Relaxed structures: P63/mmc Mg(10-10) on C2/m As2Te3(100)

5 cells of Mg(10-10) on 2 of As2Te3(100), with [2-42-3] along [010]; the film is strained by +0.2% and −2.2% in the plane and +0.6% along its normal. The learned potential PET-MAD placed the film on the substrate, for up to three pairs of terminations. DFT then relaxed up to 6 Å on each side of the interface, with the rest of the substrate held and the rest of the film rigid, and the same atoms of each slab alone.

The slab of C2/m As2Te3(100) alone (32 As and 48 Te atoms), relaxed in r2SCAN+rVV10:
80
Lattice="-8.0433 0 0 -4.0217 -10.0225 0 0 0 43.2" pbc="T T F"
Te -6.034 -4.893 7.415
Te -2.013 -4.893 7.415
As -8.044 -3.519 8.615
As -4.022 -3.519 8.615
Te -8.052 -8.195 8.829
Te -4.03 -8.195 8.829
As -10.063 -6.538 9.955
As -6.042 -6.538 9.955
Te -6.039 -1.243 10.263
Te -2.018 -1.243 10.263
Te -8.046 -4.66 10.979
Te -4.024 -4.66 10.979
As -8.053 -9.417 11.291
As -4.031 -9.417 11.291
Te -10.061 -7.757 12.41
Te -6.039 -7.757 12.41
As -6.033 -2.468 12.586
As -2.011 -2.468 12.586
Te -8.043 -1.063 13.793
Te -4.022 -1.063 13.793
Te -8.043 -5.408 14.784
Te -4.022 -5.408 14.784
As -6.032 -4.003 15.991
As -2.011 -4.003 15.991
Te -10.054 -8.725 16.167
Te -6.032 -8.725 16.167
As -8.043 -7.074 17.276
As -4.022 -7.074 17.276
Te -8.043 -1.841 17.546
Te -4.022 -1.841 17.546
Te -10.054 -5.222 18.334
Te -6.033 -5.222 18.334
As -10.054 -10.011 18.604
As -6.032 -10.011 18.604
Te -8.043 -8.36 19.713
Te -4.022 -8.36 19.713
As -8.043 -3.06 19.888
As -4.022 -3.06 19.888
Te -6.032 -1.655 21.096
Te -2.011 -1.655 21.096
Te -10.054 -6 22.087
Te -6.032 -6 22.087
As -8.043 -4.595 23.294
As -4.022 -4.595 23.294
Te -8.043 -9.317 23.47
Te -4.022 -9.317 23.47
As -10.054 -7.666 24.579
As -6.032 -7.666 24.579
Te -6.032 -2.433 24.849
Te -2.011 -2.433 24.849
Te -8.043 -5.814 25.636
Te -4.022 -5.814 25.636
As -8.043 -0.581 25.906
As -4.022 -0.581 25.906
Te -10.054 -8.952 27.015
Te -6.032 -8.952 27.015
As -6.033 -3.652 27.191
As -2.011 -3.652 27.191
Te -8.043 -2.247 28.398
Te -4.022 -2.247 28.398
Te -8.043 -6.591 29.39
Te -4.022 -6.591 29.39
As -10.056 -5.193 30.609
As -6.035 -5.193 30.609
Te -10.047 -9.894 30.783
Te -6.026 -9.894 30.783
As -8.044 -8.238 31.895
As -4.022 -8.238 31.895
Te -8.04 -2.981 32.182
Te -4.019 -2.981 32.182
Te -10.054 -6.412 32.938
Te -6.033 -6.412 32.938
As -6.033 -1.123 33.218
As -2.011 -1.123 33.218
Te -8.049 -9.501 34.333
Te -4.027 -9.501 34.333
As -8.04 -4.144 34.534
As -4.018 -4.144 34.534
Te -6.032 -2.753 35.723
Te -2.01 -2.753 35.723

The strained slab of P63/mmc Mg(10-10) alone (50 Mg atoms), relaxed in r2SCAN+rVV10:
50
Lattice="-8.0433 0 0 -4.0217 -10.0225 0 0 0 25.6" pbc="T T F"
Mg -11.25 -8.836 6.854
Mg -8.837 -6.832 6.854
Mg -6.424 -4.827 6.854
Mg -4.011 -2.823 6.854
Mg -1.598 -0.818 6.854
Mg -8.435 -9.838 7.657
Mg -6.022 -7.834 7.657
Mg -3.609 -5.829 7.657
Mg -9.239 -3.825 7.657
Mg -6.827 -1.821 7.657
Mg -4.415 -9.838 9.61
Mg -10.045 -7.833 9.61
Mg -7.632 -5.829 9.61
Mg -5.219 -3.824 9.61
Mg -2.806 -1.82 9.61
Mg -7.23 -8.835 10.486
Mg -4.817 -6.831 10.486
Mg -2.404 -4.826 10.486
Mg -8.034 -2.822 10.486
Mg -5.621 -0.817 10.486
Mg -11.253 -8.836 12.343
Mg -8.84 -6.831 12.343
Mg -6.427 -4.827 12.343
Mg -4.014 -2.822 12.343
Mg -1.601 -0.818 12.343
Mg -8.438 -9.838 13.256
Mg -6.025 -7.833 13.256
Mg -3.612 -5.829 13.256
Mg -9.242 -3.825 13.256
Mg -6.829 -1.82 13.256
Mg -4.415 -9.838 15.106
Mg -10.045 -7.833 15.106
Mg -7.632 -5.829 15.106
Mg -5.219 -3.824 15.106
Mg -2.806 -1.82 15.106
Mg -7.232 -8.837 15.977
Mg -4.819 -6.832 15.977
Mg -2.406 -4.828 15.977
Mg -8.036 -2.823 15.977
Mg -5.623 -0.819 15.977
Mg -11.253 -8.84 17.889
Mg -8.84 -6.835 17.889
Mg -6.427 -4.831 17.889
Mg -4.014 -2.826 17.889
Mg -1.601 -0.822 17.889
Mg -8.437 -9.841 18.684
Mg -6.024 -7.837 18.684
Mg -3.611 -5.832 18.684
Mg -9.241 -3.828 18.684
Mg -6.829 -1.823 18.684
